Relaxed surfaces of LiC5 (Cmmm)

Miller indices refer to the conventional cell with roughly a = 12.4 Å, b = 4.3 Å, c = 3.7 Å. A slab's termination, or an adsorbate's site, needn't be the most stable one. Unless it was free, the lattice is the bulk crystal's, which may come from another functional.

A (001) slab (30 C and 6 Li atoms), relaxed in r2SCAN:
36
Lattice="4.3137 0 0 2.1569 6.2403 0 0 0 25.1426" pbc="T T F"
Li 4.314 4.984 7.142
C 0.718 1.238 8.882
C 3.596 1.238 8.882
C 1.439 2.474 8.858
C 2.875 2.474 8.858
C 3.593 3.72 8.867
C 5.035 3.72 8.867
C 2.874 4.974 8.877
C 5.754 4.974 8.877
C 3.589 6.231 8.901
C 5.038 6.231 8.901
Li 2.157 1.454 10.726
Li 4.314 4.768 10.725
C 1.432 0 12.571
C 2.881 0 12.571
C 0.716 1.251 12.573
C 3.598 1.251 12.573
C 1.438 2.497 12.571
C 2.876 2.497 12.571
C 3.595 3.744 12.572
C 5.032 3.744 12.572
C 2.873 4.989 12.57
C 5.755 4.989 12.57
Li 2.157 1.472 14.417
Li 4.314 4.786 14.417
C 1.432 0.01 16.241
C 2.881 0.01 16.241
C 0.717 1.266 16.265
C 3.597 1.266 16.265
C 1.436 2.52 16.276
C 2.878 2.52 16.276
C 3.596 3.766 16.285
C 5.032 3.766 16.285
C 2.874 5.002 16.261
C 5.753 5.002 16.261
Li 2.157 1.256 18.001

A (001) slab (30 C and 6 Li atoms), relaxed in r2SCAN with the first 12 atoms held:
36
Lattice="4.3137 0 0 2.1569 6.2403 0 0 0 23.2955" pbc="T T F"
C 1.431 0 10.724
C 2.882 0 10.724
C 0.717 1.251 10.724
C 3.597 1.251 10.724
C 1.437 2.497 10.724
C 2.876 2.497 10.724
C 3.594 3.743 10.724
C 5.033 3.743 10.724
C 2.874 4.989 10.724
C 5.754 4.989 10.724
Li 2.157 1.468 12.571
Li 4.314 4.772 12.571
C 1.435 0 7.034
C 2.879 0 7.034
C 0.719 1.251 7.027
C 3.595 1.251 7.027
C 1.438 2.495 7.005
C 2.876 2.495 7.005
C 3.595 3.745 7.005
C 5.032 3.745 7.005
C 2.876 4.99 7.027
C 5.752 4.99 7.027
Li 2.157 1.456 8.878
Li 4.314 4.784 8.878
C 1.432 0 14.432
C 2.882 0 14.432
C 0.718 1.249 14.435
C 3.595 1.249 14.435
C 1.437 2.496 14.438
C 2.877 2.496 14.438
C 3.594 3.745 14.438
C 5.034 3.745 14.438
C 2.875 4.992 14.435
C 5.752 4.992 14.435
Li 2.157 1.624 16.347
Li 4.314 4.617 16.347
